Relaxed crystal structures

In5Te (Cm), relaxed in r2SCAN+rVV10:
{"group": "Cm", "cell": {"a": 12.393, "b": 4.075, "c": 7.916, "beta": 122.08}, "sites": [["In", "2a", 0, 0, 0], ["In", "2a", 0.0919, 0, 0.7154], ["In", "2a", 0.3234, 0, 0.661], ["In", "2a", 0.4355, 0, 0.3738], ["In", "2a", 0.7663, 0, 1.0326], ["Te", "2a", 0.6606, 0, 0.317]]}

Sc5SiTe5 (C2/m), relaxed in r2SCAN+rVV10:
{"group": "C2/m", "cell": {"a": 12.921, "b": 5.779, "c": 8.133, "beta": 108.69}, "sites": [["Sc", "2a", 0, 0, 0], ["Sc", "4i", 0.3447, 0, 0.1579], ["Sc", "4i", 0.3459, 0, 0.686], ["Si", "2b", 0, 0.5, 0], ["Te", "2d", 0, 0.5, 0.5], ["Te", "4i", 0.1648, 0, 0.8267], ["Te", "4i", 0.1723, 0, 0.3351]]}

Ta4SiTe4 (Pbam), relaxed in r2SCAN+rVV10:
{"group": "Pbam", "cell": {"a": 10.658, "b": 18.458, "c": 4.791}, "sites": [["Ta", "4g", 0.0616, 0.1185, 0], ["Ta", "4g", 0.2064, 0.9654, 0], ["Ta", "4h", 0.1024, 0.8915, 0.5], ["Ta", "4h", 0.189, 0.0595, 0.5], ["Si", "4e", 0, 0, 0.25], ["Te", "4g", 0.1715, 0.6028, 0], ["Te", "4g", 0.1761, 0.8127, 0], ["Te", "4h", 0.1037, 0.2059, 0.5], ["Te", "4h", 0.1437, 0.4385, 0.5]]}

Sb4AsTe7 (P-3m1), relaxed in r2SCAN+rVV10:
{"group": "P-3m1", "cell": {"a": 4.329, "c": 23.265}, "sites": [["Sb", "2d", "1/3", "2/3", 0.1508], ["Sb", "2d", "1/3", "2/3", 0.4162], ["As", "1a", 0, 0, 0], ["Te", "1b", 0, 0, 0.5], ["Te", "2c", 0, 0, 0.2215], ["Te", "2d", "1/3", "2/3", 0.6561], ["Te", "2d", "1/3", "2/3", 0.9322]]}

GeSb4Te7 (P-3m1), no spin, relaxed in r2SCAN+rVV10:
{"group": "P-3m1", "cell": {"a": 4.27, "c": 24.055}, "sites": [["Sb", "2d", "1/3", "2/3", 0.1528], ["Sb", "2d", "1/3", "2/3", 0.4176], ["Ge", "1a", 0, 0, 0], ["Te", "1b", 0, 0, 0.5], ["Te", "2c", 0, 0, 0.2234], ["Te", "2d", "1/3", "2/3", 0.6533], ["Te", "2d", "1/3", "2/3", 0.9304]]}

KZr2Te6 (Amm2), relaxed in r2SCAN+rVV10:
{"group": "Amm2", "cell": {"a": 5.968, "b": 4.029, "c": 23.435}, "sites": [["K", "2a", 0, 0, 0], ["Zr", "2a", 0, 0, 0.1806], ["Zr", "2b", 0.5, 0, 0.8228], ["Te", "2a", 0, 0, 0.7725], ["Te", "2b", 0.5, 0, 0.2309], ["Te", "4c", 0.2474, 0, 0.6093], ["Te", "4c", 0.2558, 0, 0.3939]]}

KZr2Te6 (Immm), relaxed in r2SCAN+rVV10:
{"group": "Immm", "cell": {"a": 5.975, "b": 4.04, "c": 23.252}, "sites": [["K", "2b", 0.5, 0, 0], ["Zr", "4i", 0, 0, 0.1784], ["Te", "4j", 0.5, 0, 0.2291], ["Te", "8m", 0.2559, 0, 0.3931]]}

Hf3Te2 (I4/mmm), no spin, relaxed in r2SCAN+rVV10:
{"group": "I4/mmm", "cell": {"a": 3.683, "c": 18.254}, "sites": [["Hf", "2a", 0, 0, 0], ["Hf", "4e", 0, 0, 0.4064], ["Te", "4e", 0, 0, 0.1657]]}
